Relaxed structures: Cmmm Ta5B6(010) on F-43m HfPdSn(100)

4 cells of Ta5B6(010) on 2 of HfPdSn(100), with [001] along [001]; the film is strained by +0.3% and −4.0% in the plane and +1.2% along its normal. The learned potential PET-MAD placed the film on the substrate, for up to three pairs of terminations. DFT then relaxed up to 6 Å on each side of the interface, with the rest of the substrate held and the rest of the film rigid, and the same atoms of each slab alone.

The interface (48 B, 14 Hf, 14 Pd, 14 Sn and 40 Ta atoms), relaxed in r2SCAN+rVV10:
130
Lattice="4.4555 4.4555 0 -4.4555 4.4555 0 0 0 57.6" pbc="T T F"
Pd -2.224 4.452 6.93
Sn 2.229 2.405 8.074
Sn 2.229 6.503 8.077
Hf 0.012 4.457 8.302
Hf 4.443 4.459 8.3
Pd 0.001 2.229 9.818
Pd 0 6.684 9.819
Hf 2.229 2.232 11.365
Sn -4.453 4.456 11.383
Sn -0.002 4.456 11.385
Hf 2.229 6.68 11.365
Pd -2.228 4.455 12.941
Pd 2.228 4.455 12.941
Hf 0 0 14.516
Sn -2.228 2.228 14.516
Sn 2.228 2.228 14.516
Hf 0 4.455 14.516
Pd 0 2.228 16.091
Pd 0 6.683 16.091
Sn 0 0 17.667
Hf -2.228 2.228 17.667
Hf 2.228 2.228 17.667
Sn 0 4.455 17.667
Pd -2.228 4.455 19.242
Pd 2.228 4.455 19.242
Hf 0 0 20.817
Sn -2.228 2.228 20.817
Sn 2.228 2.228 20.817
Hf 0 4.455 20.817
Pd 0 2.228 22.392
Pd 0 6.683 22.392
Hf 2.228 2.235 23.971
Sn 0.002 4.462 23.967
Hf 2.227 6.678 23.971
Sn -0.001 8.906 23.966
Pd -2.227 4.458 25.489
Pd 2.228 4.457 25.514
Hf 0.021 4.673 27.208
Sn -2.03 6.669 27.17
Sn 2.035 6.706 27.169
Hf -0.018 8.705 27.207
Pd 0.003 2.234 27.855
B -1.088 3.428 29.222
B 3.39 3.395 29.196
B -3.359 5.503 29.222
B 1.073 5.537 29.193
Ta -3.336 3.34 30.015
Ta -1.112 5.592 30.013
Ta 1.139 3.365 30.09
Ta 3.325 5.566 30.09
B 1.107 1.123 30.937
B -1.099 3.353 30.937
B 3.355 3.355 30.931
B 1.109 5.577 30.93
B 0.004 2.238 31.938
B -2.224 4.466 31.905
B 0.004 6.694 31.916
B 2.232 4.466 31.954
Ta 0.005 0.007 32.694
Ta -2.224 2.242 32.67
Ta 2.232 2.234 32.67
Ta 0.003 4.469 32.694
Ta 0.004 2.238 34.495
Ta -2.224 4.466 34.495
Ta 2.232 4.466 34.495
Ta 0.004 6.694 34.495
B 0.005 0.009 35.247
B -2.223 2.237 35.247
B 2.233 2.237 35.247
B 0.005 4.465 35.247
B -1.109 1.124 36.301
B -3.337 3.352 36.301
B 1.119 3.352 36.301
B -1.109 5.58 36.301
Ta 1.119 1.124 37.053
Ta -1.109 3.351 37.053
Ta 3.346 3.351 37.053
Ta 1.119 5.579 37.053
Ta -1.11 1.124 38.871
Ta -3.338 3.351 38.871
Ta 1.118 3.351 38.871
Ta -1.11 5.579 38.871
B 1.119 1.123 39.611
B -1.109 3.351 39.611
B 3.347 3.351 39.611
B 1.119 5.578 39.611
B 0.005 2.237 40.587
B -2.223 4.465 40.587
B 2.233 4.465 40.587
B 0.005 6.693 40.587
Ta 0.006 0.011 41.489
Ta -2.222 2.239 41.489
Ta 2.234 2.239 41.489
Ta 0.006 4.466 41.489
B 0.006 2.238 42.392
B -2.222 4.465 42.392
B 2.233 4.465 42.392
B 0.006 6.693 42.392
B 1.119 1.124 43.368
B -1.109 3.352 43.368
B 3.346 3.352 43.368
B 1.119 5.58 43.368
Ta -1.109 1.123 44.109
Ta -3.337 3.351 44.109
Ta 1.119 3.351 44.109
Ta -1.109 5.579 44.109
Ta 1.118 1.123 45.923
Ta -1.11 3.351 45.923
Ta 3.346 3.351 45.923
Ta 1.118 5.579 45.923
B -1.109 1.123 46.656
B -3.337 3.35 46.656
B 1.119 3.35 46.656
B -1.109 5.578 46.656
B 0.004 0.009 47.738
B -2.223 2.237 47.738
B 2.232 2.237 47.738
B 0.004 4.465 47.738
Ta 0.005 2.236 48.434
Ta -2.223 4.464 48.434
Ta 2.233 4.464 48.434
Ta 0.005 6.691 48.434
Ta 0.007 0.009 50.339
Ta -2.22 2.236 50.339
Ta 2.235 2.236 50.339
Ta 0.007 4.464 50.339
B 0.008 2.236 50.733
B -2.22 4.464 50.733
B 2.236 4.464 50.733
B 0.008 6.692 50.733

The strained slab of Cmmm Ta5B6(010) alone (48 B and 40 Ta atoms), relaxed in r2SCAN+rVV10:
88
Lattice="4.4555 4.4555 0 -4.4555 4.4555 0 0 0 34.56" pbc="T T F"
B 1.119 1.127 6.539
B -1.109 3.355 6.539
B 3.347 3.355 6.539
B 1.119 5.583 6.539
Ta -1.108 1.128 7.283
Ta -3.336 3.356 7.283
Ta 1.119 3.356 7.283
Ta -1.108 5.583 7.283
B 1.119 1.127 8.253
B -1.108 3.355 8.253
B 3.347 3.355 8.253
B 1.119 5.583 8.253
B 0.006 2.241 9.227
B -2.222 4.469 9.227
B 2.233 4.469 9.227
B 0.006 6.697 9.227
Ta 0.006 0.014 9.97
Ta -2.222 2.241 9.97
Ta 2.233 2.241 9.97
Ta 0.006 4.469 9.97
Ta 0.006 2.241 11.781
Ta -2.222 4.469 11.781
Ta 2.233 4.469 11.781
Ta 0.006 6.697 11.781
B 0.007 0.013 12.533
B -2.221 2.24 12.533
B 2.235 2.24 12.533
B 0.007 4.468 12.533
B -1.107 1.128 13.588
B -3.335 3.355 13.588
B 1.121 3.355 13.588
B -1.107 5.583 13.588
Ta 1.12 1.127 14.339
Ta -1.108 3.355 14.339
Ta 3.348 3.355 14.339
Ta 1.12 5.582 14.339
Ta -1.108 1.127 16.157
Ta -3.336 3.355 16.157
Ta 1.119 3.355 16.157
Ta -1.108 5.582 16.157
B 1.12 1.126 16.898
B -1.107 3.354 16.898
B 3.348 3.354 16.898
B 1.12 5.582 16.898
B 0.007 2.241 17.873
B -2.221 4.468 17.873
B 2.234 4.468 17.873
B 0.007 6.696 17.873
Ta 0.008 0.014 18.776
Ta -2.22 2.242 18.776
Ta 2.236 2.242 18.776
Ta 0.008 4.47 18.776
B 0.007 2.241 19.678
B -2.221 4.469 19.678
B 2.235 4.469 19.678
B 0.007 6.697 19.678
B 1.12 1.127 20.655
B -1.107 3.355 20.655
B 3.348 3.355 20.655
B 1.12 5.583 20.655
Ta -1.107 1.127 21.395
Ta -3.335 3.354 21.395
Ta 1.12 3.354 21.395
Ta -1.107 5.582 21.395
Ta 1.119 1.127 23.21
Ta -1.108 3.354 23.21
Ta 3.347 3.354 23.21
Ta 1.119 5.582 23.21
B -1.107 1.126 23.942
B -3.335 3.354 23.942
B 1.12 3.354 23.942
B -1.107 5.582 23.942
B 0.006 0.013 25.025
B -2.222 2.241 25.025
B 2.234 2.241 25.025
B 0.006 4.468 25.025
Ta 0.007 2.239 25.721
Ta -2.221 4.467 25.721
Ta 2.235 4.467 25.721
Ta 0.007 6.695 25.721
Ta 0.009 0.012 27.625
Ta -2.219 2.24 27.625
Ta 2.237 2.24 27.625
Ta 0.009 4.467 27.625
B 0.01 2.24 28.019
B -2.218 4.468 28.019
B 2.237 4.468 28.019
B 0.009 6.695 28.019

The interface (48 B, 14 Hf, 14 Pd, 14 Sn and 40 Ta atoms), relaxed in r2SCAN+rVV10:
130
Lattice="4.4555 4.4555 0 -4.4555 4.4555 0 0 0 57.6" pbc="T T F"
Pd -2.224 4.452 6.947
Sn 2.229 2.405 8.092
Sn 2.229 6.503 8.094
Hf 0.012 4.457 8.319
Hf 4.443 4.459 8.317
Pd 0.001 2.229 9.835
Pd 0 6.684 9.836
Hf 2.229 2.232 11.382
Sn -4.453 4.456 11.4
Sn -0.002 4.456 11.402
Hf 2.229 6.68 11.382
Pd -2.228 4.455 12.958
Pd 2.228 4.455 12.958
Hf 0 0 14.533
Sn -2.228 2.228 14.533
Sn 2.228 2.228 14.533
Hf 0 4.455 14.533
Pd 0 2.228 16.108
Pd 0 6.683 16.108
Sn 0 0 17.684
Hf -2.228 2.228 17.684
Hf 2.228 2.228 17.684
Sn 0 4.455 17.684
Pd -2.228 4.455 19.259
Pd 2.228 4.455 19.259
Hf 0 0 20.834
Sn -2.228 2.228 20.834
Sn 2.228 2.228 20.834
Hf 0 4.455 20.834
Pd 0 2.228 22.41
Pd 0 6.683 22.41
Hf 2.225 2.238 23.991
Sn -0.003 4.461 23.983
Hf 2.229 6.667 23.991
Sn -0.001 8.903 23.983
Pd -2.23 4.452 25.493
Pd 2.227 4.453 25.538
Sn -2.042 6.617 27.143
Sn 2.042 6.74 27.15
Hf 0.042 4.694 27.269
Hf -0.051 8.665 27.274
Pd 0.002 2.229 27.823
B -1.08 3.391 29.391
B 3.381 3.387 29.417
B -3.354 5.55 29.389
B 1.097 5.555 29.399
Ta -3.315 3.329 29.877
Ta -1.119 5.614 29.869
Ta 1.166 3.366 29.967
Ta 3.309 5.574 29.973
Ta 1.121 1.13 31.791
Ta -1.1 3.356 31.791
Ta 1.119 5.584 31.812
Ta -1.098 7.812 31.815
B -1.102 1.13 32.508
B -3.331 3.359 32.507
B 1.122 3.355 32.506
B -1.103 5.582 32.507
B 0.015 0.015 33.517
B -2.218 2.247 33.51
B 2.238 2.238 33.51
B 0.006 4.471 33.516
Ta 0.01 2.243 34.42
Ta -2.217 4.47 34.427
Ta 2.238 4.47 34.42
Ta 0.01 6.698 34.429
B 0.01 0.015 35.319
B -2.217 2.243 35.319
B 2.238 2.243 35.319
B 0.01 4.47 35.319
B -1.104 1.129 36.296
B -3.332 3.357 36.296
B 1.124 3.357 36.296
B -1.104 5.584 36.296
Ta 1.124 1.128 37.036
Ta -1.104 3.356 37.036
Ta 3.351 3.356 37.036
Ta 1.124 5.584 37.036
Ta -1.105 1.129 38.853
Ta -3.333 3.357 38.853
Ta 1.123 3.357 38.853
Ta -1.105 5.585 38.853
B 1.124 1.128 39.606
B -1.104 3.356 39.606
B 3.352 3.356 39.606
B 1.124 5.584 39.606
B 0.01 2.243 40.66
B -2.218 4.471 40.66
B 2.238 4.471 40.66
B 0.01 6.699 40.66
Ta 0.009 0.015 41.412
Ta -2.218 2.243 41.412
Ta 2.237 2.243 41.412
Ta 0.01 4.47 41.412
Ta 0.009 2.242 43.229
Ta -2.219 4.47 43.229
Ta 2.237 4.47 43.229
Ta 0.009 6.698 43.229
B 0.01 0.014 43.97
B -2.218 2.242 43.97
B 2.237 2.242 43.97
B 0.01 4.469 43.97
B -1.104 1.129 44.946
B -3.332 3.356 44.946
B 1.124 3.356 44.946
B -1.104 5.584 44.946
Ta 1.125 1.13 45.848
Ta -1.103 3.357 45.848
Ta 3.353 3.357 45.848
Ta 1.125 5.585 45.848
B -1.103 1.128 46.728
B -3.331 3.356 46.728
B 1.124 3.356 46.728
B -1.103 5.584 46.728
B 0.01 0.015 47.743
B -2.217 2.243 47.743
B 2.238 2.243 47.743
B 0.01 4.47 47.743
Ta 0.011 2.242 48.424
Ta -2.217 4.469 48.424
Ta 2.239 4.469 48.424
Ta 0.011 6.697 48.424
Ta 0.013 0.013 50.316
Ta -2.215 2.241 50.316
Ta 2.241 2.241 50.316
Ta 0.013 4.469 50.316
B 0.014 2.241 50.723
B -2.214 4.469 50.723
B 2.241 4.469 50.723
B 0.014 6.697 50.723

The strained slab of Cmmm Ta5B6(010) alone (48 B and 40 Ta atoms), relaxed in r2SCAN+rVV10:
88
Lattice="4.4555 4.4555 0 -4.4555 4.4555 0 0 0 34.56" pbc="T T F"
B 1.122 1.124 6.598
B -1.105 3.351 6.599
B 3.35 3.351 6.599
B 1.123 5.579 6.599
Ta -1.105 1.123 7.028
Ta -3.333 3.351 7.028
Ta 1.122 3.351 7.028
Ta -1.105 5.579 7.028
Ta 1.122 1.124 8.961
Ta -1.106 3.352 8.961
Ta 3.35 3.351 8.961
Ta 1.122 5.579 8.961
B -1.106 1.124 9.635
B -3.334 3.351 9.635
B 1.122 3.351 9.635
B -1.106 5.579 9.636
B 0.008 0.01 10.658
B -2.22 2.238 10.658
B 2.236 2.238 10.658
B 0.008 4.465 10.658
Ta 0.008 2.238 11.567
Ta -2.22 4.465 11.567
Ta 2.236 4.465 11.567
Ta 0.008 6.693 11.567
B 0.008 0.01 12.463
B -2.22 2.238 12.463
B 2.236 2.238 12.463
B 0.008 4.465 12.463
B -1.106 1.124 13.439
B -3.334 3.352 13.439
B 1.121 3.352 13.439
B -1.106 5.579 13.439
Ta 1.121 1.123 14.179
Ta -1.106 3.351 14.179
Ta 3.349 3.351 14.179
Ta 1.121 5.579 14.179
Ta -1.107 1.124 15.997
Ta -3.335 3.352 15.997
Ta 1.121 3.352 15.997
Ta -1.107 5.58 15.997
B 1.122 1.123 16.749
B -1.106 3.351 16.749
B 3.349 3.351 16.749
B 1.122 5.579 16.749
B 0.008 2.238 17.803
B -2.22 4.466 17.803
B 2.235 4.466 17.803
B 0.008 6.694 17.803
Ta 0.007 0.01 18.555
Ta -2.22 2.238 18.555
Ta 2.235 2.238 18.555
Ta 0.007 4.465 18.555
Ta 0.007 2.237 20.373
Ta -2.221 4.465 20.373
Ta 2.234 4.465 20.373
Ta 0.007 6.693 20.373
B 0.008 0.009 21.113
B -2.22 2.237 21.113
B 2.235 2.237 21.113
B 0.008 4.464 21.113
B -1.106 1.124 22.089
B -3.334 3.351 22.089
B 1.122 3.351 22.089
B -1.106 5.579 22.089
Ta 1.123 1.125 22.991
Ta -1.105 3.352 22.991
Ta 3.35 3.352 22.991
Ta 1.123 5.58 22.991
B -1.106 1.123 23.871
B -3.333 3.351 23.871
B 1.122 3.351 23.871
B -1.106 5.579 23.871
B 0.008 0.01 24.887
B -2.22 2.238 24.887
B 2.236 2.238 24.887
B 0.008 4.465 24.887
Ta 0.009 2.237 25.567
Ta -2.219 4.464 25.567
Ta 2.237 4.464 25.567
Ta 0.009 6.692 25.567
Ta -2.217 2.236 27.459
Ta -4.444 4.464 27.459
Ta 0.011 4.464 27.459
Ta -2.217 6.692 27.459
B 0.011 2.236 27.866
B -2.216 4.464 27.866
B 2.239 4.464 27.866
B 0.012 6.692 27.866

The interface (48 B, 14 Hf, 14 Pd, 14 Sn and 40 Ta atoms), relaxed in r2SCAN+rVV10:
130
Lattice="4.4555 4.4555 0 -4.4555 4.4555 0 0 0 57.6" pbc="T T F"
Pd -2.224 4.452 6.785
Sn 2.229 2.405 7.929
Sn 2.229 6.503 7.931
Hf 0.012 4.457 8.156
Hf 4.443 4.459 8.154
Pd 0.001 2.229 9.673
Pd 0 6.684 9.673
Hf 2.229 2.232 11.22
Sn -4.453 4.456 11.238
Sn -0.002 4.456 11.239
Hf 2.229 6.68 11.22
Pd -2.228 4.455 12.795
Pd 2.228 4.455 12.795
Hf 0 0 14.371
Sn -2.228 2.228 14.371
Sn 2.228 2.228 14.371
Hf 0 4.455 14.371
Pd 0 2.228 15.946
Pd 0 6.683 15.946
Sn 0 0 17.521
Hf -2.228 2.228 17.521
Hf 2.228 2.228 17.521
Sn 0 4.455 17.521
Pd -2.228 4.455 19.096
Pd 2.228 4.455 19.096
Hf 0 0 20.672
Sn -2.228 2.228 20.672
Sn 2.228 2.228 20.672
Hf 0 4.455 20.672
Pd 0 2.228 22.247
Pd 0 6.683 22.247
Hf 2.225 2.238 23.829
Sn -0.003 4.46 23.819
Hf 2.228 6.667 23.828
Sn 0 8.903 23.82
Pd -2.23 4.452 25.334
Pd 2.227 4.453 25.375
Sn -2.042 6.626 26.989
Sn 2.043 6.732 26.997
Hf 0.035 4.691 27.09
Hf -0.044 8.671 27.097
Pd 0.003 2.232 27.678
B -1.079 3.397 29.232
B -3.347 5.556 29.228
B 1.106 5.562 29.23
B 3.378 3.392 29.251
Ta -3.311 3.335 29.73
Ta -1.116 5.62 29.72
Ta 1.17 3.376 29.813
Ta 3.312 5.576 29.82
Ta 1.127 1.132 31.634
Ta -1.099 3.365 31.635
Ta 1.12 5.593 31.654
Ta -1.092 7.815 31.658
B -1.098 1.135 32.355
B -3.329 3.366 32.361
B 1.125 3.362 32.353
B -1.098 5.586 32.361
B 2.243 2.244 33.448
B -2.216 2.251 33.448
B 0.018 0.02 33.453
B 0.011 4.477 33.452
Ta 0.014 2.248 34.188
Ta -2.214 4.476 34.194
Ta 2.242 4.476 34.188
Ta 0.014 6.703 34.199
Ta 0.014 0.02 36.016
Ta -2.214 2.248 36.016
Ta 2.241 2.248 36.016
Ta 0.014 4.476 36.016
B 0.015 2.247 36.757
B -2.213 4.475 36.757
B 2.242 4.475 36.757
B 0.015 6.703 36.757
B 1.129 1.134 37.732
B -1.099 3.362 37.732
B 3.356 3.362 37.732
B 1.129 5.59 37.732
Ta -1.098 1.135 38.635
Ta -3.326 3.363 38.635
Ta 1.13 3.363 38.635
Ta -1.098 5.591 38.635
B 1.129 1.134 39.537
B -1.099 3.362 39.537
B 3.357 3.362 39.537
B 1.129 5.59 39.537
B 0.015 2.248 40.514
B -2.213 4.476 40.514
B 2.242 4.476 40.514
B 0.015 6.704 40.514
Ta 0.015 0.02 41.254
Ta -2.213 2.248 41.254
Ta 2.242 2.248 41.254
Ta 0.015 4.476 41.254
Ta 0.014 2.248 43.072
Ta -2.214 4.476 43.072
Ta 2.241 4.476 43.072
Ta 0.014 6.704 43.072
B 0.015 0.02 43.824
B -2.213 2.248 43.824
B 2.243 2.248 43.824
B 0.015 4.475 43.824
B -1.099 1.135 44.878
B -3.327 3.363 44.878
B 1.129 3.363 44.878
B -1.099 5.59 44.878
Ta 1.128 1.134 45.63
Ta -1.099 3.362 45.63
Ta 3.356 3.362 45.63
Ta 1.128 5.59 45.63
Ta -1.102 1.133 47.447
Ta -3.329 3.361 47.447
Ta 1.126 3.361 47.447
Ta -1.102 5.588 47.447
B 1.126 1.134 48.19
B -1.101 3.361 48.19
B 3.354 3.361 48.19
B 1.126 5.589 48.19
B 0.012 2.247 49.15
B -2.216 4.475 49.15
B 2.24 4.475 49.15
B 0.012 6.702 49.15
Ta 0.013 0.02 50.115
Ta -2.215 2.247 50.115
Ta 2.24 2.247 50.115
Ta 0.013 4.475 50.115
B 0.014 2.25 50.874
B -2.214 4.478 50.874
B 2.241 4.478 50.874
B 0.014 6.706 50.874

The strained slab of Cmmm Ta5B6(010) alone (48 B and 40 Ta atoms), relaxed in r2SCAN+rVV10:
88
Lattice="4.4555 4.4555 0 -4.4555 4.4555 0 0 0 34.56" pbc="T T F"
B 1.128 1.128 6.439
B -1.1 3.355 6.44
B 3.356 3.355 6.44
B 1.128 5.583 6.439
Ta -1.1 1.128 6.885
Ta -3.328 3.355 6.885
Ta 1.127 3.355 6.884
Ta -1.1 5.583 6.884
Ta 1.127 1.128 8.807
Ta -1.101 3.356 8.807
Ta 3.355 3.355 8.807
Ta 1.127 5.583 8.807
B -1.101 1.128 9.495
B -3.328 3.356 9.495
B 1.127 3.356 9.495
B -1.101 5.583 9.495
B 0.013 0.014 10.598
B -2.215 2.242 10.598
B 2.241 2.241 10.598
B 0.013 4.469 10.598
Ta 0.013 2.242 11.341
Ta -2.215 4.469 11.341
Ta 2.241 4.469 11.341
Ta 0.013 6.697 11.341
Ta 0.013 0.014 13.165
Ta -2.215 2.242 13.165
Ta 2.241 2.242 13.165
Ta 0.013 4.47 13.165
B 0.014 2.241 13.905
B -2.214 4.469 13.905
B 2.242 4.469 13.905
B 0.014 6.697 13.905
B 1.128 1.128 14.881
B -1.1 3.356 14.881
B 3.356 3.356 14.881
B 1.128 5.583 14.881
Ta -1.099 1.129 15.783
Ta -3.326 3.357 15.783
Ta 1.129 3.357 15.783
Ta -1.098 5.584 15.783
B 1.129 1.128 16.686
B -1.099 3.356 16.686
B 3.356 3.356 16.686
B 1.129 5.584 16.686
B 0.014 2.242 17.663
B -2.214 4.47 17.663
B 2.242 4.47 17.663
B 0.014 6.698 17.663
Ta 0.014 0.014 18.403
Ta -2.214 2.242 18.403
Ta 2.242 2.242 18.403
Ta 0.014 4.469 18.403
Ta 0.013 2.242 20.22
Ta -2.215 4.47 20.22
Ta 2.241 4.47 20.22
Ta 0.013 6.698 20.22
B 0.014 0.014 20.973
B -2.213 2.241 20.973
B 2.242 2.241 20.973
B 0.014 4.469 20.973
B -1.1 1.129 22.027
B -3.327 3.356 22.027
B 1.128 3.356 22.027
B -1.1 5.584 22.027
Ta 1.128 1.128 22.778
Ta -1.1 3.356 22.778
Ta 3.356 3.356 22.778
Ta 1.128 5.583 22.778
Ta -1.102 1.127 24.595
Ta -3.33 3.354 24.595
Ta 1.125 3.354 24.595
Ta -1.102 5.582 24.595
B 1.126 1.127 25.338
B -1.102 3.355 25.338
B 3.354 3.355 25.338
B 1.126 5.583 25.338
B 0.012 2.241 26.299
B -2.216 4.468 26.299
B 2.24 4.468 26.299
B 0.012 6.696 26.299
Ta 0.012 0.013 27.264
Ta -2.216 2.241 27.264
Ta 2.24 2.241 27.264
Ta 0.012 4.469 27.264
B 0.013 2.244 28.023
B -2.215 4.472 28.023
B 2.241 4.472 28.023
B 0.013 6.699 28.023
